Relaxed surfaces of ZnAl3Co4 (Im-3m)

Miller indices refer to the conventional cell with roughly a = 5.7 Å. A slab's termination, or an adsorbate's site, needn't be the most stable one. Unless it was free, the lattice is the bulk crystal's, which may come from another functional.

A (110) slab (9 Al, 12 Co and 3 Zn atoms), relaxed in r2SCAN with the first 8 atoms held:
24
Lattice="4.8946 0 0 -1.6315 4.6146 0 0 0 24.011" pbc="T T F"
Co 0.816 1.154 11.006
Al 3.263 1.154 11.006
Al 0 3.461 11.006
Co 2.447 3.461 11.006
Zn 0 0 13.005
Co 2.447 0 13.005
Co -0.816 2.307 13.005
Al 1.632 2.307 13.005
Al 3.25 1.163 6.939
Al 0.013 3.452 6.939
Co 0.798 1.129 7.077
Co 2.465 3.486 7.077
Al 0 0 9.012
Co 2.447 0 9.019
Co -0.816 2.307 9.019
Zn 1.632 2.307 9.011
Al 3.274 1.146 14.994
Co 0.828 1.171 15.003
Co 2.435 3.444 15.003
Al -0.011 3.469 14.994
Co 2.447 0 16.909
Co -0.816 2.307 16.909
Al 0 0 17.038
Zn 1.632 2.307 17.118

A (211) slab (15 Al, 20 Co and 5 Zn atoms), relaxed in r2SCAN:
40
Lattice="4.8946 0 0 0 7.9928 0 0 0 25.5566" pbc="T T F"
Al 4.797 2.003 7.082
Co 2.343 2.004 7.239
Al 3.257 4.043 8.118
Zn 3.276 7.9 8.061
Co 0.805 0.07 8.233
Co 0.801 3.948 8.215
Al 1.658 6.005 9.22
Co 4.139 5.989 9.282
Al 1.577 2.012 9.397
Co 4.016 1.987 9.372
Co 2.443 4.011 10.469
Zn 4.884 4 10.482
Al 0.002 7.984 10.476
Co 2.458 7.988 10.453
Co 0.805 1.998 11.646
Al 3.254 1.998 11.636
Co 0.831 5.992 11.626
Al 3.274 5.998 11.594
Al 1.632 4.005 12.778
Co 4.079 4.009 12.778
Zn 1.632 7.985 12.778
Co 4.079 7.981 12.778
Al 0.009 1.998 13.921
Co 2.458 1.998 13.91
Co 2.432 5.992 13.931
Al 4.884 5.998 13.963
Co 0.82 4.011 15.087
Zn 3.273 4 15.074
Co 0.806 7.988 15.103
Al 3.261 7.984 15.081
Al 1.686 2.012 16.16
Co 4.141 1.987 16.185
Al 1.605 6.005 16.337
Co 4.018 5.989 16.275
Co 2.458 0.07 17.324
Co 2.462 3.948 17.342
Al 0.006 4.043 17.439
Zn 4.882 7.9 17.496
Co 0.92 2.004 18.317
Al 3.361 2.003 18.474

A (321) slab (21 Al, 28 Co and 7 Zn atoms), relaxed in r2SCAN with the first 24 atoms held:
56
Lattice="4.8946 0 0 -1.6315 12.2092 0 0 0 25.3487" pbc="T T F"
Al 0 1.308 10.786
Co 2.447 1.308 10.786
Co -0.816 7.413 10.786
Al 1.632 7.413 10.786
Al 0 5.233 11.541
Co 2.447 5.233 11.541
Co -0.816 11.337 11.541
Zn 1.632 11.337 11.541
Co 0.816 3.052 12.297
Al 3.263 3.052 12.297
Al 0 9.157 12.297
Co 2.447 9.157 12.297
Al 1.632 0.872 13.052
Co 4.079 0.872 13.052
Co 0.816 6.977 13.052
Zn 3.263 6.977 13.052
Al 1.632 4.796 13.807
Co 4.079 4.796 13.807
Co 0.816 10.901 13.807
Al 3.263 10.901 13.807
Zn 0 2.616 14.562
Co 2.447 2.616 14.562
Co -0.816 8.721 14.562
Al 1.632 8.721 14.562
Zn 3.139 12.189 7.008
Co 0.693 12.152 7.225
Al 1.62 9.977 7.756
Co -0.837 10.089 7.847
Zn -0.03 7.827 8.399
Al 3.264 1.776 8.511
Co 0.795 1.635 8.552
Co 2.427 7.853 8.607
Al 3.262 5.648 9.231
Co 0.799 5.72 9.345
Co 2.423 11.757 9.309
Al -0.014 11.747 9.36
Zn 1.653 3.506 9.88
Co 4.119 3.495 10.011
Co 0.79 9.566 10.044
Al 3.243 9.583 10.038
Co 0.831 0.441 15.306
Al 3.277 0.445 15.307
Al -0.032 6.525 15.395
Co 2.385 6.528 15.372
Co 0.834 4.35 16.015
Zn 0.035 10.478 16.015
Co 2.49 10.481 16.031
Al 3.268 4.38 16.147
Co 4.062 2.161 16.769
Co 0.839 8.322 16.775
Al 1.625 2.221 16.897
Al 3.268 8.237 16.868
Co 2.456 0.018 17.496
Al 0 0.063 17.633
Co -0.809 10.085 18.158
Al 1.642 10.07 18.266

A (310) slab (18 Al, 24 Co and 6 Zn atoms), relaxed in r2SCAN with the first 16 atoms held:
48
Lattice="5.6518 0 0 -2.8259 8.9362 0 0 0 23.8498" pbc="T T F"
Al 0 1.787 10.584
Zn 2.826 1.787 10.584
Co -1.413 6.255 10.584
Co 1.413 6.255 10.584
Co 1.413 0 11.478
Co 4.239 0 11.478
Al 0 4.468 11.478
Al 2.826 4.468 11.478
Co 1.413 2.681 12.372
Co 4.239 2.681 12.372
Al 0 7.149 12.372
Zn 2.826 7.149 12.372
Al 0 0.894 13.265
Al 2.826 0.894 13.265
Co -1.413 5.362 13.265
Co 1.413 5.362 13.265
Zn 2.826 8.841 7.025
Al 0 8.784 7.116
Co 1.505 4.576 7.157
Co 4.147 4.576 7.157
Al 2.826 2.707 7.836
Al 0 2.758 7.796
Co -1.433 7.101 7.925
Co 1.433 7.101 7.925
Co 1.405 0.939 8.731
Co 4.247 0.939 8.731
Zn 0 5.38 8.812
Al 2.826 5.374 8.876
Co 1.407 3.561 9.677
Co 4.245 3.561 9.677
Al 0 8.043 9.674
Al 2.826 8.052 9.669
Zn 0 3.568 14.17
Al 2.826 3.574 14.172
Co -1.397 8.068 14.182
Co 1.397 8.068 14.182
Al 0 6.246 15.017
Al 2.826 6.259 14.962
Co 1.419 1.742 15.114
Co 4.233 1.742 15.114
Co 1.44 4.532 15.952
Co 4.212 4.532 15.952
Al 2.826 8.882 16.016
Zn 0 8.897 16.137
Al 0 2.841 16.706
Al 2.826 2.804 16.742
Co -1.469 6.983 16.686
Co 1.469 6.983 16.686
